Relaxed crystal structures

ZrTe2Br5 (C2/m), relaxed in r2SCAN+rVV10:
{"group": "C2/m", "cell": {"a": 13.269, "b": 11.34, "c": 9.548, "beta": 130.52}, "sites": [["Zr", "4g", 0, 0.1857, 0], ["Te", "4h", 0, 0.3334, 0.5], ["Te", "4i", 0.4337, 0, 0.6316], ["Br", "4i", 0.1652, 0, 0.081], ["Br", "8j", 0.091, 0.164, 0.3384], ["Br", "8j", 0.1807, 0.3313, 0.0997]]}

GaSn2Br5 (I4/mcm), relaxed in r2SCAN+rVV10:
{"group": "I4/mcm", "cell": {"a": 8.186, "c": 14.024}, "sites": [["Ga", "4a", 0, 0, 0.25], ["Sn", "8h", 0.1706, 0.6706, 0], ["Br", "4c", 0, 0, 0], ["Br", "16l", 0.1625, 0.6625, 0.3574]]}

TlSn2Br5 (I4/mcm), relaxed in r2SCAN:
{"group": "I4/mcm", "cell": {"a": 8.421, "c": 14.601}, "sites": [["Tl", "4a", 0, 0, 0.25], ["Sn", "8h", 0.1805, 0.6805, 0], ["Br", "4c", 0, 0, 0], ["Br", "16l", 0.1624, 0.6624, 0.3628]]}

TlSn2Br5 (P21/c), relaxed in r2SCAN+rVV10:
{"group": "P2_1/c", "cell": {"a": 9.171, "b": 8.431, "c": 12.92, "beta": 89.99}, "sites": [["Tl", "4e", 0.5071, 0.056, 0.1702], ["Sn", "4e", -0.0115, -0.0264, 0.1659], ["Sn", "4e", 0.2617, 0.454, 0.9906], ["Br", "4e", 0.9552, 0.165, 0.4027], ["Br", "4e", 0.2192, 0.035, 0.9977], ["Br", "4e", 0.5429, 0.1806, 0.4224], ["Br", "4e", 0.2429, 0.3198, 0.2241], ["Br", "4e", 0.2457, 0.851, 0.3134]]}

TlSn2Br5 (Pna21), relaxed in r2SCAN+rVV10:
{"group": "Pna2_1", "cell": {"a": 13.037, "b": 8.191, "c": 9.554}, "sites": [["Tl", "4a", 0.6729, 0.5491, 0.493], ["Sn", "4a", 0.6547, 0.5214, 0.0555], ["Sn", "4a", 0.5033, 0.0288, 0.2159], ["Br", "4a", 0.5012, 0.46, 0.2378], ["Br", "4a", 0.7735, 0.3351, 0.2297], ["Br", "4a", 0.6827, 0.8272, 0.2205], ["Br", "4a", 0.5898, 0.1684, 0.5236], ["Br", "4a", 0.583, 0.183, 0.949]]}
